Relaxed structures from a DFT study of F on O's site in amorphous In-Ga-Zn oxide (In:Ga:Zn = 3:2:1)

They can include metastable forms and reference structures, such as a clean host or a free molecule. Learned potentials proposed many of the starting structures, and made any amorphous part.

A periodic cell (FGa24In36O101Zn12, charge +1), relaxed in r2SCAN:
174
Lattice="13.0718 0 0 0 13.0718 0 0 0 13.0718" pbc="T T T"
O 6.122 2.146 0.033
In 2.026 12.638 0.233
Ga 6.013 8.832 0.332
O 2.244 10.55 0.319
O 8.982 1.507 0.367
O 3.591 2.617 0.358
In 12.604 2.665 0.422
O 10.98 3.881 0.412
O 9.481 6.638 0.354
F 4.413 12.986 0.431
Ga 11.082 5.708 0.507
Zn 9.75 8.529 0.575
O 7.842 9.165 0.584
Zn 9.155 3.407 0.774
O 6.52 6.273 0.888
Ga 1.069 9.394 1.148
O 11.739 0.909 1.246
Ga 2.337 3.699 1.234
Ga 4.845 1.596 1.257
O 3.005 5.496 1.281
O 7.282 12.175 1.449
O 12.683 10.564 1.64
Ga 5.688 11.32 1.584
O 1.018 7.636 1.708
O 1.907 0.209 2.206
O 0.577 3.256 2.177
O 11.589 6.009 2.241
O 5.679 9.275 2.157
O 8.592 4.001 2.53
O 9.84 9.035 2.512
O 4.167 11.371 2.514
In 7.172 5.49 2.735
O 5.133 1.177 2.979
O 2.999 3.395 2.996
In 7.712 9.098 3.031
O 1.968 9.796 2.991
Ga 11.435 0.657 3.054
Ga 3.917 9.439 3.143
O 10.305 12.295 3.056
Zn 8.336 12.675 3.08
In 11.261 10.382 3.219
O 8.301 7.032 3.447
In 1.167 11.702 3.354
In 12.604 4.638 3.473
In 3.404 5.609 3.464
O 3.402 7.675 3.533
O 11.033 2.412 3.617
In 1.458 1.902 3.667
O 5.466 4.886 3.694
In 10.501 7.179 3.666
Ga 9.248 2.872 3.796
In 1.175 7.906 3.825
O 8.164 1.38 3.902
O 7.601 11.066 3.891
O 12.993 0.492 4.068
O 1.279 5.785 4.13
O 12.157 8.519 4.084
In 4.262 12.499 4.222
In 4.532 2.757 4.323
O 12.638 11.136 4.628
O 11.239 5.468 4.826
O 4.43 10.12 4.789
O 3.092 1.276 4.861
O 0.292 3.264 5.071
O 7.26 8.843 5.147
O 2.351 11.743 5.184
O 3.526 4.567 5.432
Zn 8.025 7.175 5.648
O 9.449 3.114 5.664
Ga 7.844 10.589 5.655
In 11.518 2.442 5.834
O 9.904 7.547 5.825
In 7.581 1.681 5.883
O 5.831 2.893 5.934
Zn 12.628 9.559 5.865
Zn 2.778 9.909 5.873
Ga 12.708 12.587 5.93
In 1.514 4.774 6.037
In 5.526 5.128 6.015
O 1.351 8.611 5.968
Zn 5.474 9.025 5.956
O 11.063 0.402 6.141
O 7.559 5.413 6.08
O 9.593 10.454 6.204
O 4.952 12.853 6.182
O 5.072 7.162 6.264
Ga 11.349 6.411 6.425
O 7.858 12.685 6.357
In 2.83 0.106 6.696
O 0.807 0.716 6.767
O 13.042 5.736 7.073
O 11.947 8.194 7.18
O 6.653 10.46 7.237
O 12.55 11.157 7.158
In 8.774 4.359 7.339
In 9.833 12.231 7.271
Ga 6.251 12.269 7.306
O 3.895 9.252 7.447
In 9.992 8.862 7.62
O 8.029 2.451 7.787
O 10.418 5.534 7.817
O 11.927 2.712 7.934
O 2.024 3.959 7.9
Ga 4.206 7.308 7.86
In 0.739 7.651 7.897
O 4.904 5.253 8.149
O 3.151 1.496 8.234
In 0.911 2.181 8.269
O 8.118 8.101 8.28
In 4.021 3.352 8.369
O 2.538 6.751 8.363
O 2.941 11.974 8.503
O 10.357 10.64 8.849
O 6.531 0.038 8.904
Ga 3.669 10.343 8.904
Ga 12.186 11.121 8.947
O 9.358 0.226 8.988
In 11.947 4.761 9.025
Ga 6.997 1.807 9.143
In 6.734 9.295 9.23
O 8.086 4.995 9.35
O 5.231 7.654 9.436
In 10.811 1.555 9.527
O 5.722 3.052 9.539
O 12.2 12.899 9.515
O 0.064 6.541 9.67
Zn 8.875 6.862 9.663
Ga 3.009 0.301 9.8
In 1.9 5.35 9.837
In 6.122 5.684 9.85
O 10.432 7.943 9.805
O 5.262 10.664 9.809
O 12.994 9.791 9.903
Zn 8.068 12.252 9.934
O 10.436 3.566 10.018
O 2.721 9.283 10.043
O 1.345 1.192 10.104
O 0.406 3.724 10.069
O 3.053 3.546 10.492
Zn 9.848 9.689 10.558
O 8.047 10.397 10.632
O 8.024 2.107 10.707
Ga 8.767 3.831 10.668
O 4.498 0.882 10.769
Zn 3.766 7.965 10.874
In 12.191 7.985 11.029
Ga 13.019 0.326 11.139
O 7.462 6.981 11.081
Ga 1.533 2.837 11.327
In 1.492 10.306 11.34
O 2.822 12.088 11.289
In 5.057 12.038 11.406
In 4.806 2.841 11.516
O 2.728 6.367 11.541
O 11.459 1.325 11.626
O 5.436 4.843 11.617
O 7.16 12.736 11.665
O 0.145 11.876 12.139
O 10.831 9.299 12.237
O 8.334 4.371 12.343
Ga 7.54 1.32 12.352
O 12.286 6.302 12.36
O 0.71 8.611 12.358
O 1.001 1.419 12.531
Ga 7.867 6.136 12.648
O 4.721 7.956 12.56
O 1.186 4.07 12.8
In 8.038 11.135 12.791
O 10.021 11.87 12.755
O 5.716 10.656 12.878
Ga 10.477 0.53 13.032
In 4.516 5.961 13.024
In 1.199 6.508 13.043
Zn 11.733 10.873 12.994

A periodic cell (FGa24In36O101Zn12, charge +1), relaxed in HSE06:
174
Lattice="13.0718 0 0 0 13.0718 0 0 0 13.0718" pbc="T T T"
O 6.111 2.148 0.02
In 1.991 12.638 0.233
O 8.977 1.515 0.332
O 9.493 6.628 0.34
Ga 6.013 8.864 0.328
O 2.227 10.563 0.32
O 3.592 2.63 0.36
O 10.998 3.887 0.409
F 4.401 12.997 0.444
In 12.611 2.67 0.452
Ga 11.099 5.712 0.497
Zn 9.739 8.524 0.562
O 7.838 9.184 0.569
Zn 9.171 3.407 0.771
O 6.539 6.198 0.895
Ga 1.062 9.405 1.149
O 11.717 0.926 1.243
Ga 4.842 1.601 1.248
Ga 2.345 3.714 1.235
O 3.035 5.496 1.287
O 7.298 12.151 1.463
O 12.67 10.549 1.627
Ga 5.705 11.312 1.604
O 1.036 7.648 1.705
O 1.885 0.191 2.203
O 0.573 3.262 2.192
O 11.599 6.011 2.232
O 5.693 9.28 2.159
O 8.591 3.978 2.539
O 9.844 9.024 2.516
O 4.201 11.376 2.551
In 7.18 5.465 2.748
O 5.113 1.2 2.975
O 2.988 3.401 2.997
In 7.723 9.083 3.036
O 1.971 9.805 2.991
Ga 11.447 0.638 3.051
O 10.329 12.271 3.059
Zn 8.359 12.648 3.1
Ga 3.919 9.442 3.156
In 11.279 10.368 3.206
O 8.309 7.018 3.435
In 1.183 11.7 3.379
In 12.624 4.665 3.472
In 3.414 5.617 3.467
O 3.398 7.674 3.514
O 11.024 2.371 3.636
In 1.448 1.901 3.663
O 5.465 4.909 3.701
In 10.516 7.185 3.653
Ga 9.252 2.848 3.801
In 1.19 7.906 3.816
O 8.168 1.364 3.911
O 7.631 11.029 3.904
O 13.001 0.488 4.068
O 1.291 5.788 4.128
O 12.17 8.519 4.07
In 4.246 12.543 4.216
In 4.517 2.771 4.313
O 12.644 11.134 4.623
O 11.25 5.493 4.799
O 4.421 10.09 4.803
O 3.081 1.288 4.854
O 0.276 3.262 5.059
O 7.25 8.813 5.144
O 2.371 11.753 5.188
O 3.522 4.569 5.425
Zn 8.049 7.15 5.622
O 9.46 3.106 5.668
Ga 7.835 10.544 5.664
In 11.517 2.415 5.831
O 9.912 7.549 5.826
In 7.571 1.69 5.872
O 5.845 2.902 5.877
Zn 5.462 8.985 5.947
Zn 12.648 9.548 5.861
Zn 2.783 9.907 5.89
Ga 12.724 12.569 5.945
In 1.514 4.739 6.018
In 5.516 5.117 6.031
O 1.362 8.591 5.954
O 7.542 5.41 6.102
O 11.084 0.379 6.173
O 9.572 10.45 6.235
O 4.945 12.859 6.165
O 5.042 7.139 6.287
Ga 11.346 6.403 6.412
O 7.854 12.708 6.352
In 2.842 0.115 6.701
O 0.824 0.709 6.764
O 13.051 5.723 7.034
O 11.954 8.179 7.174
O 6.645 10.472 7.226
O 12.628 11.134 7.161
In 8.767 4.356 7.336
In 9.803 12.235 7.264
Ga 6.252 12.281 7.282
O 3.887 9.249 7.477
In 10.008 8.859 7.628
O 7.989 2.469 7.77
O 10.435 5.491 7.786
In 0.741 7.591 7.846
O 11.946 2.692 7.927
O 2 3.951 7.892
Ga 4.2 7.309 7.888
O 3.147 1.507 8.238
O 4.902 5.242 8.165
In 0.916 2.168 8.262
O 8.129 8.144 8.307
In 3.973 3.377 8.425
O 2.535 6.761 8.412
O 2.964 11.988 8.508
O 10.384 10.646 8.827
O 6.526 0.051 8.878
Ga 3.674 10.353 8.923
Ga 12.205 11.124 8.935
O 9.364 0.223 8.981
In 11.944 4.737 9.008
Ga 6.967 1.821 9.126
In 6.733 9.324 9.226
O 8.084 5 9.345
O 5.246 7.656 9.445
In 10.821 1.537 9.51
O 5.687 3.044 9.546
O 12.217 12.904 9.501
O 0.038 6.538 9.642
Zn 8.855 6.893 9.685
Ga 3.003 0.31 9.806
O 10.436 7.949 9.799
O 5.27 10.679 9.82
In 1.867 5.374 9.873
In 6.122 5.683 9.857
O 12.983 9.823 9.945
Zn 8.045 12.279 9.934
O 10.426 3.542 9.98
O 1.341 1.212 10.106
O 0.4 3.753 10.079
O 2.751 9.318 10.094
O 3.031 3.563 10.506
Zn 9.857 9.709 10.54
Ga 8.767 3.82 10.643
O 8.052 10.416 10.626
O 7.998 2.112 10.683
O 4.488 0.882 10.778
Zn 3.776 7.964 10.89
In 12.192 7.996 11.016
Ga 13.014 0.334 11.133
O 7.458 6.952 11.098
Ga 1.51 2.852 11.334
O 2.808 12.105 11.3
In 1.484 10.316 11.352
In 5.037 12.044 11.418
In 4.787 2.844 11.521
O 11.443 1.307 11.601
O 5.404 4.846 11.604
O 2.711 6.381 11.558
O 7.144 12.742 11.673
O 0.142 11.895 12.145
O 10.823 9.299 12.226
Ga 7.529 1.336 12.332
O 8.357 4.354 12.323
O 12.3 6.324 12.358
O 0.699 8.623 12.36
O 0.978 1.434 12.528
O 4.754 7.937 12.572
Ga 7.878 6.106 12.654
O 1.182 4.072 12.818
In 8.037 11.153 12.788
O 10.013 11.879 12.762
O 5.702 10.676 12.888
Ga 10.472 0.538 13.016
In 4.542 5.956 13.043
In 1.199 6.54 13.043
Zn 11.726 10.871 12.979

A periodic cell (FGa24In36O101Zn12, charge -1), relaxed in r2SCAN:
174
Lattice="13.0718 0 0 0 13.0718 0 0 0 13.0718" pbc="T T T"
In 1.24 6.544 0.018
O 5.569 10.916 0.081
In 2.029 12.703 0.209
O 8.98 1.559 0.299
O 3.531 2.675 0.254
O 9.467 6.69 0.3
O 2.279 10.624 0.315
In 12.561 2.703 0.359
O 10.943 3.932 0.358
Ga 11.06 5.758 0.501
Ga 5.615 9.072 0.49
F 4.286 0.068 0.557
Zn 9.658 8.591 0.555
Zn 9.123 3.45 0.738
O 7.736 9.223 0.692
O 6.534 6.212 0.857
O 11.721 0.959 1.231
Ga 4.842 1.808 1.213
Ga 2.282 3.722 1.151
O 2.921 5.505 1.205
O 4.156 8.075 1.209
Ga 1.154 9.416 1.161
O 7.344 12.374 1.495
O 0.926 7.67 1.75
O 12.757 10.601 1.681
Ga 5.71 11.619 1.915
O 0.51 3.245 2.147
O 1.897 0.182 2.209
O 11.512 5.985 2.26
O 5.72 9.659 2.352
O 8.597 4.016 2.517
O 9.886 9.053 2.507
In 7.142 5.476 2.701
O 5.346 1.59 2.879
O 2.948 3.393 2.91
O 2.097 9.748 2.926
Ga 11.473 0.7 3.039
Ga 3.925 8.905 2.954
In 7.737 9.151 2.953
O 10.361 12.331 3.086
Zn 8.406 12.759 3.114
In 11.296 10.412 3.221
In 3.273 5.5 3.395
O 8.3 7.025 3.386
In 1.245 11.658 3.361
In 12.483 4.571 3.48
In 1.434 1.906 3.632
O 11.021 2.455 3.608
O 5.427 4.934 3.682
In 10.467 7.198 3.667
Ga 9.237 2.918 3.815
O 3.222 7.471 3.879
In 1.078 7.856 3.863
O 7.75 11.11 3.871
O 8.161 1.439 3.952
O 12.985 0.504 4.088
O 1.128 5.719 4.121
O 12.108 8.536 4.139
In 4.504 12.003 4.167
In 4.468 2.739 4.328
O 4.361 9.854 4.591
O 12.72 11.124 4.644
O 2.972 1.432 4.927
O 11.176 5.512 4.856
O 7.295 8.843 5.047
O 0.221 3.247 5.089
O 2.511 11.679 5.119
O 3.468 4.554 5.396
Zn 7.98 7.143 5.516
Ga 7.879 10.574 5.607
O 9.46 3.143 5.68
Zn 2.793 9.774 5.799
In 7.476 1.711 5.888
In 11.49 2.419 5.856
In 5.482 5.209 5.891
O 9.822 7.561 5.887
Zn 12.553 9.555 5.921
Ga 12.697 12.572 5.943
In 1.449 4.765 6.025
O 7.545 5.367 5.973
O 1.273 8.607 6.002
Zn 5.532 9.091 5.968
O 5.015 12.882 6.038
O 5.661 2.906 6.087
O 11.059 0.392 6.163
O 5.146 7.218 6.24
O 9.596 10.47 6.253
O 7.898 12.776 6.373
Ga 11.281 6.444 6.465
In 2.913 0.103 6.586
O 0.851 0.594 6.814
O 6.571 10.523 6.964
O 12.976 5.72 7.108
O 11.871 8.191 7.241
O 12.444 11.146 7.171
Ga 6.267 12.288 7.239
In 8.734 4.363 7.307
In 9.802 12.252 7.309
O 3.906 9.256 7.416
In 9.869 8.88 7.684
O 7.989 2.452 7.776
O 2.06 3.925 7.836
Ga 4.207 7.322 7.796
O 11.935 2.672 7.939
O 10.358 5.559 7.878
In 0.697 7.656 7.931
In 4.145 3.287 7.998
O 4.892 5.23 8.012
O 3.192 1.488 8.169
In 0.954 2.158 8.228
O 2.527 6.748 8.295
O 8.055 8.232 8.537
O 3.188 11.996 8.452
O 6.508 0.018 8.874
Ga 3.858 10.346 8.9
O 10.316 10.628 8.93
In 11.963 4.749 9.005
Ga 12.143 11.093 8.974
O 9.317 0.188 9.061
Ga 6.962 1.794 9.145
O 8.046 4.951 9.302
O 5.159 7.493 9.402
In 10.792 1.534 9.528
O 5.687 3.094 9.475
Zn 8.966 6.772 9.538
O 12.186 12.883 9.512
Ga 3.091 0.321 9.744
O 0.112 6.527 9.705
In 1.972 5.339 9.802
In 6.051 5.547 9.778
O 10.474 7.906 9.881
O 13.019 9.779 9.896
O 5.384 10.58 9.947
O 10.431 3.557 10.001
O 0.412 3.704 10.008
O 2.764 9.352 9.994
Zn 7.984 12.144 9.958
O 1.382 1.166 10.061
In 6.706 8.845 10.149
O 3.013 3.576 10.463
Ga 8.76 3.829 10.64
Zn 9.856 9.643 10.624
O 7.996 2.12 10.679
O 4.536 0.916 10.768
Zn 3.757 7.99 10.816
O 8.085 10.366 10.888
O 7.561 6.95 10.977
Ga 13.036 0.324 11.11
In 12.233 7.993 11.069
Ga 1.527 2.834 11.286
In 1.535 10.336 11.323
O 2.828 12.131 11.26
In 4.762 2.952 11.459
In 5.03 12.058 11.476
O 11.46 1.32 11.614
O 5.329 4.991 11.63
O 2.751 6.473 11.559
O 7.144 12.738 11.682
O 5.377 8.216 11.94
O 0.148 11.875 12.119
Ga 7.506 1.337 12.33
O 8.318 4.412 12.293
O 10.881 9.304 12.294
O 12.326 6.343 12.415
O 0.781 8.647 12.373
O 0.978 1.423 12.492
Ga 7.839 6.18 12.613
O 1.11 4.063 12.741
In 7.991 11.188 12.941
O 10.029 11.87 12.854
Ga 10.461 0.54 13.025
O 6.101 2.241 12.995
Zn 11.761 10.889 13.036
In 4.53 6.32 13.051

A periodic cell (FGa24In36O101Zn12, charge -1), relaxed in HSE06:
174
Lattice="13.0718 0 0 0 13.0718 0 0 0 13.0718" pbc="T T T"
In 4.548 6.332 0.007
In 1.247 6.6 0.058
O 5.556 10.933 0.095
In 1.996 12.703 0.208
O 8.982 1.57 0.264
O 3.555 2.709 0.253
O 10.968 3.936 0.341
O 9.489 6.684 0.275
O 2.266 10.641 0.306
In 12.584 2.714 0.373
Ga 11.085 5.76 0.487
Ga 5.626 9.091 0.493
F 4.242 0.085 0.55
Zn 9.659 8.586 0.555
Zn 9.14 3.456 0.723
O 7.744 9.241 0.695
O 6.555 6.188 0.855
O 11.712 0.984 1.22
Ga 4.845 1.8 1.202
Ga 2.303 3.747 1.151
O 2.927 5.529 1.216
O 4.175 8.085 1.206
Ga 1.145 9.449 1.169
O 7.368 12.34 1.503
O 12.745 10.601 1.662
O 0.921 7.707 1.765
Ga 5.74 11.602 1.936
O 1.855 0.179 2.2
O 0.514 3.261 2.152
O 11.522 5.982 2.248
O 5.738 9.646 2.357
O 8.591 4.013 2.508
O 9.901 9.046 2.513
In 7.144 5.474 2.708
O 5.338 1.588 2.861
O 2.951 3.398 2.905
O 2.111 9.77 2.919
Ga 11.49 0.692 3.026
Ga 3.924 8.901 2.95
In 7.751 9.136 2.951
O 10.404 12.307 3.077
Zn 8.446 12.72 3.115
In 11.328 10.399 3.205
In 3.299 5.495 3.419
O 8.319 7.016 3.375
In 1.284 11.668 3.389
In 12.494 4.588 3.479
In 1.426 1.908 3.617
O 11.026 2.439 3.602
In 10.483 7.202 3.65
O 5.429 4.995 3.685
Ga 9.249 2.906 3.788
O 8.22 1.408 3.928
O 3.202 7.468 3.851
In 1.084 7.845 3.864
O 7.784 11.072 3.877
O 12.987 0.508 4.091
O 1.132 5.713 4.125
O 12.12 8.536 4.131
In 4.537 11.948 4.189
In 4.464 2.709 4.32
O 4.368 9.818 4.597
O 12.746 11.119 4.633
O 11.181 5.539 4.83
O 2.943 1.449 4.923
O 7.277 8.812 5.039
O 0.193 3.24 5.074
O 2.55 11.673 5.125
O 3.462 4.539 5.39
Zn 8.001 7.125 5.505
Ga 7.868 10.524 5.607
O 9.466 3.146 5.661
In 7.514 1.723 5.844
In 11.475 2.4 5.837
Zn 2.807 9.761 5.817
O 5.793 2.919 5.903
In 5.474 5.137 5.933
O 9.826 7.569 5.899
Zn 12.569 9.543 5.92
Ga 12.699 12.55 5.939
In 1.446 4.713 6.001
O 7.524 5.39 6.034
O 1.283 8.583 5.994
Zn 5.524 9.026 5.98
O 5.013 12.881 6.023
O 11.072 0.378 6.182
O 5.102 7.157 6.27
O 9.567 10.461 6.284
O 7.901 12.802 6.367
Ga 11.27 6.437 6.453
In 2.942 0.122 6.572
O 0.874 0.547 6.8
O 6.543 10.537 6.926
O 12.974 5.699 7.073
O 11.88 8.174 7.236
O 12.461 11.128 7.166
Ga 6.278 12.305 7.213
In 8.724 4.356 7.305
In 9.78 12.251 7.294
O 3.899 9.233 7.444
In 9.886 8.878 7.698
O 7.97 2.463 7.76
O 1.947 3.882 7.828
O 10.371 5.515 7.847
Ga 4.191 7.295 7.829
O 11.942 2.644 7.929
In 0.697 7.582 7.87
O 4.878 5.192 8.058
O 3.191 1.488 8.176
In 0.922 2.09 8.189
In 3.953 3.37 8.318
O 2.516 6.724 8.362
O 3.201 12.001 8.445
O 8.064 8.273 8.568
O 6.504 0.032 8.851
Ga 3.855 10.35 8.909
O 10.33 10.631 8.918
In 11.965 4.716 8.965
Ga 12.146 11.103 8.966
O 9.327 0.168 9.05
Ga 6.942 1.809 9.12
O 8.044 4.962 9.304
O 5.165 7.487 9.417
In 10.783 1.515 9.52
O 5.682 3.096 9.532
O 12.208 12.9 9.491
Zn 8.948 6.795 9.556
Ga 3.083 0.314 9.742
O 0.062 6.556 9.676
In 6.06 5.559 9.805
In 1.879 5.419 9.924
O 10.473 7.91 9.88
O 12.995 9.827 9.95
O 10.423 3.533 9.961
O 2.772 9.376 10.025
O 5.376 10.586 9.967
Zn 7.958 12.16 9.957
O 1.373 1.205 10.055
O 0.399 3.782 10.063
In 6.702 8.857 10.163
O 3.016 3.612 10.431
Ga 8.762 3.817 10.616
Zn 9.853 9.656 10.61
O 7.992 2.115 10.652
O 4.51 0.923 10.781
Zn 3.769 8.01 10.834
O 8.079 10.374 10.893
O 7.547 6.947 10.989
Ga 13.03 0.336 11.104
In 12.228 8.012 11.067
Ga 1.515 2.843 11.267
In 1.522 10.348 11.33
O 2.809 12.142 11.255
In 4.764 2.96 11.496
In 5.009 12.064 11.49
O 11.45 1.31 11.589
O 5.29 5.007 11.636
O 2.731 6.509 11.596
O 7.126 12.74 11.686
O 5.389 8.227 11.952
O 0.145 11.9 12.123
Ga 7.509 1.343 12.303
O 8.333 4.408 12.269
O 10.869 9.308 12.285
O 12.359 6.366 12.424
O 0.77 8.667 12.383
O 0.971 1.433 12.479
Ga 7.857 6.168 12.613
O 1.139 4.051 12.741
O 10.023 11.886 12.849
In 7.997 11.198 12.933
Ga 10.463 0.553 13.01
O 6.106 2.229 12.988
Zn 11.752 10.894 13.017

A periodic cell (Ga24In36O102Zn12), relaxed in r2SCAN:
174
Lattice="13.0718 0 0 0 13.0718 0 0 0 13.0718" pbc="T T T"
O 8.948 1.59 0.346
O 2.233 10.555 0.333
In 2.038 12.647 0.281
O 9.435 6.727 0.407
O 4.248 0.069 0.549
In 12.633 2.701 0.456
O 11.03 3.943 0.522
Ga 11.038 5.786 0.508
Ga 5.886 8.985 0.46
Zn 9.683 8.628 0.65
O 7.753 9.29 0.712
O 6.554 6.163 0.806
Ga 4.49 1.846 0.898
Zn 9.202 3.453 0.875
Ga 2.386 3.713 1.134
Ga 1.048 9.368 1.113
O 11.696 0.953 1.251
O 3.208 5.378 1.362
Ga 5.365 11.911 1.408
O 12.598 10.425 1.545
O 1.125 7.587 1.639
O 7.149 12.35 1.559
O 0.826 3.265 2.206
O 11.591 6.112 2.223
O 1.585 0.161 2.263
O 3.689 2.705 2.332
O 5.598 8.886 2.279
O 8.541 3.984 2.613
O 9.765 9.188 2.597
In 7.207 5.547 2.684
O 4.251 11.322 2.697
O 2.007 9.728 2.945
Ga 11.268 0.771 3.044
In 7.601 9.157 3.078
O 10.198 12.347 3.076
Ga 3.973 9.371 3.161
In 11.314 10.501 3.195
Zn 8.204 12.773 3.186
O 11.025 2.619 3.408
In 12.509 4.64 3.43
In 3.513 5.729 3.435
O 8.309 7.085 3.453
In 1.482 11.622 3.498
In 1.254 1.786 3.688
O 5.531 4.976 3.708
In 10.501 7.307 3.673
O 3.327 7.702 3.693
In 1.133 7.87 3.785
Ga 9.3 2.999 3.968
O 1.262 5.758 4.017
O 5.684 0.888 4.116
O 12.172 8.632 4.06
O 7.234 11.225 4.075
O 8.414 1.402 4.167
O 12.632 0.726 4.314
In 4.4 2.572 4.348
In 5.035 11.985 4.534
O 12.76 11.233 4.592
O 11.32 5.683 4.79
O 2.808 1.423 4.944
O 4.547 9.929 4.862
O 0.246 3.326 4.997
O 3.445 4.474 5.136
O 7.346 8.876 5.187
O 2.544 11.601 5.275
Zn 8.059 7.129 5.612
In 7.033 1.406 5.745
O 9.848 3.375 5.698
In 11.658 2.319 5.843
Zn 12.666 9.572 5.846
Ga 7.817 10.634 5.768
In 1.477 4.781 5.929
In 5.525 5.123 5.915
O 9.893 7.606 5.857
Zn 2.839 9.765 5.929
O 1.341 8.553 5.955
Ga 12.625 12.563 6.003
O 7.574 5.362 6.061
Zn 5.6 8.936 6.116
O 5.456 2.94 6.178
O 5.016 7.121 6.207
O 9.585 10.544 6.233
O 11.016 0.382 6.389
Ga 11.321 6.442 6.462
O 7.694 12.559 6.523
O 4.933 12.698 6.526
In 2.793 0.063 6.643
O 0.758 0.678 6.81
O 13.032 5.712 7.082
O 11.945 8.21 7.185
O 12.57 11.086 7.167
In 8.816 4.251 7.284
O 6.66 10.309 7.365
In 9.666 12.308 7.396
O 7.954 2.311 7.479
O 3.916 9.197 7.498
In 9.987 8.928 7.617
O 2.127 3.951 7.722
Ga 6.177 12.067 7.681
O 10.391 5.587 7.885
Ga 4.228 7.239 7.86
In 0.727 7.623 7.886
O 12.03 2.723 7.953
In 4.149 3.257 8.025
O 4.903 5.288 8.084
O 3.119 1.452 8.196
In 1.016 2.219 8.289
O 8.132 8.091 8.282
O 2.541 6.773 8.366
O 2.846 11.923 8.518
Ga 3.65 10.33 8.92
O 10.302 10.714 8.894
Ga 12.161 11.138 8.948
Ga 7.151 1.776 9.037
In 12.005 4.758 9.01
O 6.614 0.008 9.107
O 9.308 0.358 9.129
O 5.791 2.999 9.292
O 8.118 4.895 9.278
O 5.241 7.644 9.445
In 6.768 9.214 9.378
In 10.933 1.565 9.492
Zn 9.009 6.755 9.476
O 12.232 12.899 9.549
In 6.199 5.699 9.727
O 0.101 6.555 9.681
O 5.288 10.743 9.739
Ga 2.974 0.276 9.768
In 1.983 5.317 9.763
O 10.435 8.01 9.768
O 12.972 9.833 9.929
O 10.466 3.556 9.982
O 0.5 3.739 10.052
O 2.745 9.288 10.1
Zn 8.143 12.279 10.136
O 1.374 1.224 10.158
O 3.093 3.576 10.28
Zn 9.776 9.679 10.598
O 4.47 0.901 10.697
O 7.938 2.189 10.715
Ga 8.82 3.833 10.677
O 7.997 10.415 10.76
Zn 3.765 7.945 10.898
O 7.589 6.964 10.956
In 12.167 8.033 10.992
Ga 13.05 0.37 11.182
In 4.884 2.909 11.201
In 1.482 10.343 11.344
O 2.813 12.092 11.287
Ga 1.721 2.861 11.395
In 5.03 12.102 11.391
O 5.505 4.886 11.482
O 11.469 1.361 11.63
O 2.77 6.331 11.573
O 7.119 12.804 11.801
O 0.137 11.903 12.164
O 12.19 6.346 12.302
O 0.702 8.61 12.321
O 10.767 9.313 12.257
Ga 7.457 1.443 12.389
O 8.479 4.421 12.352
O 4.827 7.964 12.519
O 0.992 1.453 12.582
Ga 7.897 6.17 12.574
O 3.333 2.789 12.83
O 1.113 4.186 12.81
O 9.966 11.931 12.783
In 1.122 6.498 12.938
Ga 10.444 0.599 13.012
O 6.008 2.332 13.036
In 4.585 5.944 12.96
O 5.603 10.774 12.979
Zn 11.69 10.899 12.952
In 7.973 11.248 12.979
